Relaxed surfaces of ZrOSe (P4/nmm)

Miller indices refer to the conventional cell with roughly a = 3.7 Å, c = 7.0 Å. A slab's termination, or an adsorbate's site, needn't be the most stable one. Unless it was free, the lattice is the bulk crystal's, which may come from another functional.

A (111) slab (10 O, 10 Se and 10 Zr atoms), relaxed in r2SCAN:
30
Lattice="5.1947 0 0 2.5973 7.1667 0 0 0 26.2138" pbc="T T F"
Se 2.597 1.812 7.563
Zr 5.195 0.78 7.955
O 3.816 6.299 8.327
O 6.573 6.299 8.327
Se 5.195 3.517 8.499
Zr 2.597 4.705 9.047
Zr 5.195 6.824 9.811
Se 5.195 0.95 10.507
O 3.886 5.304 10.695
O 6.504 5.304 10.695
Se 2.597 2.535 10.929
Zr 5.195 3.664 11.426
Zr 2.597 5.952 12.39
Se 5.195 7.108 12.764
O 3.896 4.343 13.107
O 6.494 4.343 13.107
Se 5.195 1.578 13.45
Zr 2.597 2.734 13.824
Zr 5.195 5.022 14.788
Se 2.597 6.15 15.285
O 1.309 3.381 15.518
O 3.886 3.381 15.518
Se 2.597 0.568 15.707
Zr 5.195 1.862 16.402
Zr 2.597 3.981 17.167
Se 5.195 5.168 17.715
O 1.379 2.387 17.887
O 3.816 2.387 17.887
Zr 2.597 0.739 18.259
Se 2.597 6.874 18.651

A (212) slab (14 O, 14 Se and 14 Zr atoms), relaxed in r2SCAN:
42
Lattice="7.6228 0 0 -1.77 8.0205 0 0 0 25.3533" pbc="T T F"
Se -1.128 6.928 7.325
O 3.57 7.053 7.98
Zr 6.601 0.846 8.117
O 4.624 1.354 8.668
Se 6.659 3.578 8.652
Se 1.529 1.62 8.947
Zr 1.808 7.642 8.946
Zr 4.742 5.695 9.187
O 3.619 3.895 9.398
O 2.674 6.1 10.126
Zr 1.748 4.125 10.337
Se -0.26 6.204 10.399
Zr 4.682 2.409 10.514
Se 6.725 0.165 10.589
O 3.676 0.438 10.867
O 2.765 2.724 11.582
Zr 1.657 0.801 11.724
Se -0.292 2.886 11.908
Se 4.931 4.896 11.903
Zr 2.94 6.962 12.178
O 1.886 5.028 12.343
O 0.97 7.378 13.01
Zr -0.084 5.444 13.175
Se 4.918 1.499 13.446
Se 5.548 7.51 13.451
Zr 2.969 3.585 13.629
O 1.861 1.661 13.771
O 0.95 3.948 14.486
Zr -0.056 1.976 14.839
Se 5.524 4.22 14.765
Zr 2.877 0.261 15.016
Se 3.116 6.202 14.954
O 0.181 6.306 15.227
O 1.006 0.491 15.956
Zr 5.737 6.711 16.166
Se 3.097 2.765 16.406
Zr 1.047 4.763 16.407
Se 5.589 0.807 16.702
O 0.002 3.032 16.685
Zr 5.647 3.539 17.237
O -0.714 5.353 17.373
Se 3.983 5.478 18.028
